Relaxed surfaces of Re4As6Se3 (R3m)

Miller indices refer to the conventional cell with roughly a = 7.2 Å, c = 17.6 Å. A slab's termination, or an adsorbate's site, needn't be the most stable one. Unless it was free, the lattice is the bulk crystal's, which may come from another functional.

A (01-12) slab with CO added as an adsorbate (As12CORe8Se6), relaxed in RPBE with the first 13 atoms held:
28
Lattice="7.1957 0 0 0 7.1983 0 0 0 22.557" pbc="T T F"
As 2.13 1.4 5.943
As 2.13 5.798 5.943
Se 5.736 1.933 6.054
Se 5.736 5.266 6.054
Re 0.004 0 6.549
Re 4.283 0 6.547
As 2.138 3.599 7.361
Re 5.754 1.438 8.496
Re 5.754 5.76 8.496
Se 0.515 0 8.871
As 3.766 0 8.884
As 0.065 3.599 8.958
As 4.233 3.599 8.955
Se 2.176 5.511 11.042
As 5.754 2.061 11.124
As 5.751 5.118 11.103
Se 2.181 1.621 11.245
Re 0.718 3.581 11.535
Re 3.613 3.585 11.573
As 5.673 7.192 12.67
Re 2.138 5.174 13.403
Re 2.118 2.269 13.665
As 0.118 3.818 13.919
Se 4.084 3.742 14.013
As 0.764 7.181 13.952
As 3.61 0.029 14.193
C 1.863 2.207 15.624
O 1.724 2.162 16.775

A (01-12) slab with CO added as an adsorbate (As12CORe8Se6), relaxed in RPBE with the first 13 atoms held:
28
Lattice="7.1957 0 0 0 7.1983 0 0 0 22.557" pbc="T T F"
As 3.607 0 5.774
Se 4.099 3.599 6.046
As 0.872 0 6.075
As 0.201 3.599 6.063
Re 2.156 2.146 6.546
Re 2.156 5.052 6.546
As 5.669 0 7.359
Re 0.72 3.599 8.506
Re 3.593 3.599 8.505
Se 2.151 1.636 8.873
Se 2.151 5.563 8.873
As 5.75 2.083 8.958
As 5.75 5.116 8.958
As 3.819 0 11.021
As 0.079 3.599 11.123
As 4.234 3.599 11.094
Se 0.529 0 11.246
Re 5.773 1.454 11.564
Re 5.773 5.744 11.564
As 2.149 3.599 12.654
Re 4.163 0 13.403
Re 7.079 0 13.67
Se 5.563 1.958 13.964
Se 5.563 5.24 13.963
As 2.143 1.462 14.087
As 2.143 5.737 14.087
C 0.03 -0.001 15.643
O 0.117 7.197 16.798
